Relaxed surfaces of AlCuMo2O8 (P-1)

Miller indices refer to the conventional cell with roughly a = 5.5 Å, b = 5.2 Å, c = 7.4 Å, alpha = 98.9°, beta = 81.4°, gamma = 119.3°. A slab's termination, or an adsorbate's site, needn't be the most stable one. Unless it was free, the lattice is the bulk crystal's, which may come from another functional.

A (10-1) slab (4 Al, 4 Cu, 8 Mo and 32 O atoms), relaxed in r2SCAN with the first 22 atoms held:
48
Lattice="5.2242 0 0 -1.4069 9.0215 0 0 0 29.6109" pbc="T T F"
O -0.759 8.672 12.377
O 2.698 1.708 12.491
O 2.157 4.333 12.483
Mo 0.894 5.552 12.514
Al 3.681 3.304 12.893
Cu 2.977 7.814 12.893
Mo 1.243 1.055 13.272
O -0.021 2.274 13.302
O -0.561 4.899 13.294
O 1.489 6.957 13.409
O 3.089 3.172 14.67
O 1.592 0.576 14.941
O 1.785 5.813 16.202
O 4.701 1.474 16.309
Mo 3.437 2.693 16.339
O 3.835 7.871 16.316
Al 1 0.445 16.718
Cu 0.297 4.955 16.718
O 1.982 2.04 17.12
Mo 2.38 7.218 17.097
O 1.116 8.437 17.128
O 4.033 4.098 17.234
O -0.647 6.545 8.413
O 1.756 7.159 8.428
O -0.032 4.08 8.568
O 3.056 2.033 8.702
Cu 1.548 1.087 8.953
Al 0.829 5.686 9.025
O -0.005 0.212 9.153
O 2.422 4.742 9.177
Mo 3.331 7.519 9.22
Mo 3.696 3.523 9.374
O 0.526 5.894 10.788
O 3.13 7.022 10.853
O 4.131 3.356 11.07
O 0.55 0.393 18.541
O 0.144 5.747 18.758
O 2.748 6.876 18.823
Mo 0.985 0.225 20.237
Mo -0.057 5.251 20.391
O 0.851 8.028 20.433
O -0.539 3.537 20.458
Al 2.445 7.084 20.586
Cu 3.132 2.662 20.658
O 1.625 1.715 20.909
O 3.306 8.69 21.043
O 1.518 5.611 21.183
O 3.92 6.225 21.198

A (10-1) slab (4 Al, 4 Cu, 8 Mo and 32 O atoms), relaxed in r2SCAN with the first 22 atoms held:
48
Lattice="5.2242 0 0 -1.4069 9.0215 0 0 0 30.1545" pbc="T T F"
O 3.328 2.509 12.648
O 0.155 4.567 12.763
O -0.386 7.192 12.755
Mo 3.574 8.411 12.785
Cu 1.84 1.652 13.164
Al 1.137 6.163 13.164
Mo 3.924 3.914 13.543
O 2.66 5.133 13.574
O 2.119 7.758 13.566
O 0.352 0.795 13.68
O 0.545 6.031 14.941
O 4.273 3.435 15.213
O -0.759 8.672 16.474
O 2.698 1.708 16.588
O 2.157 4.333 16.58
Mo 0.894 5.552 16.611
Al 3.681 3.304 16.99
Cu 2.977 7.814 16.99
Mo 1.243 1.055 17.369
O -0.021 2.274 17.4
O -0.561 4.899 17.392
O 1.489 6.957 17.506
O 2.331 2.527 7.03
O 3.92 0.724 8.512
Mo 2.636 1.983 8.597
O 0.954 5.164 8.798
O 2.926 7.262 8.964
Cu -0.519 4.23 9.198
O 1.116 1.289 9.303
Al 3.83 8.878 9.381
O 0.126 7.806 9.498
O 3.218 3.333 9.615
Mo 1.428 6.62 9.658
O 3.258 8.91 11.106
O 1.694 6.288 11.383
O 3.123 3.178 18.772
O 1.559 0.557 19.048
Mo 3.389 2.846 20.496
O 1.6 6.133 20.54
O 4.692 1.66 20.656
Al 0.988 0.588 20.774
O 3.701 8.177 20.852
Cu 0.112 5.236 20.957
O 1.892 2.204 21.19
O 3.863 4.302 21.356
Mo 2.182 7.483 21.558
O 0.898 8.742 21.642
O 2.486 6.939 23.125

A (011) slab (4 Al, 4 Cu, 8 Mo and 32 O atoms), relaxed in r2SCAN:
48
Lattice="5.4767 0 0 3.6579 8.9272 0 0 0 29.4398" pbc="T T F"
O 5.074 5.121 7.342
O 3.4 8.261 8.661
O 1.688 1.461 8.9
O 4.269 2.02 8.869
Mo 5.401 5.027 8.993
Cu 7.326 7.464 9.094
O 6.858 3.976 9.202
Mo 5.559 0.896 9.395
Al 2.797 2.927 9.5
O 5.798 6.67 9.587
O 3.928 4.362 9.823
O 5.497 0.763 11.155
O 2.652 2.353 11.202
O 6.154 5.371 12.249
O 8.137 7.521 12.447
O 5.301 8.133 12.556
Cu 4.623 4.607 12.823
Al 0.064 0.117 12.933
Mo 2.708 2.227 12.955
Mo 6.543 6.945 12.974
O 3.971 1.058 13.322
O 1.121 1.653 13.5
O 3.145 3.85 13.538
O 6.513 6.764 14.721
O 3.723 8.416 14.719
O 3.433 2.402 15.901
O 5.457 4.599 15.939
O 2.607 5.194 16.118
Mo 3.87 4.026 16.485
Al 6.514 6.135 16.507
Mo 3.692 8.235 16.465
Cu 1.954 1.646 16.617
O 4.935 7.046 16.884
O 7.575 7.659 16.993
O 0.424 0.881 17.191
O 3.925 3.899 18.238
O 6.558 5.49 18.284
O 2.65 1.891 19.616
Al 3.78 3.325 19.94
O 4.437 8.51 19.853
Mo 6.495 5.356 20.044
O 5.197 2.277 20.237
Cu 8.387 7.716 20.346
Mo 1.176 1.225 20.447
O 4.889 4.792 20.54
O 2.309 4.232 20.571
O 6.835 6.919 20.779
O 1.503 1.131 22.098

A (1-10) slab (3 Al, 3 Cu, 6 Mo and 24 O atoms), relaxed in r2SCAN with the first 12 atoms held:
36
Lattice="5.4111 0 0 0.0168 7.342 0 0 0 30.9776" pbc="T T F"
Mo 5.118 5.276 13.553
O 5.288 3.537 13.834
O 3.52 5.801 14.11
O 0.923 6.116 14.5
O 2.553 0.886 14.611
Cu 5.17 2.856 15.489
Al 2.473 6.527 15.489
O 2.375 4.827 16.367
O 4.022 6.939 16.477
O 1.425 7.254 16.867
O 5.052 2.176 17.143
Mo 5.222 0.437 17.425
O 2.834 6.571 7.39
Mo 2.689 6.385 9.053
O 2.863 4.655 9.467
O 1.081 6.994 9.604
O 3.96 7.334 9.921
Al 5.393 7.247 10.986
Cu 2.733 3.897 11.076
O 5.327 5.612 11.813
O 1.43 0.586 11.966
O 4.319 0.764 12.315
O 2.624 3.075 12.671
Mo 2.735 1.327 12.893
Mo 2.194 4.386 18.085
O 2.304 2.638 18.306
O 0.61 4.949 18.662
O 3.498 5.127 19.011
O 5.012 0.101 19.165
Cu 2.195 1.816 19.901
Al 4.964 5.808 19.992
O 0.985 5.721 21.057
O 3.864 6.061 21.374
O 2.065 1.058 21.51
Mo 2.256 6.67 21.925
O 2.111 6.484 23.588
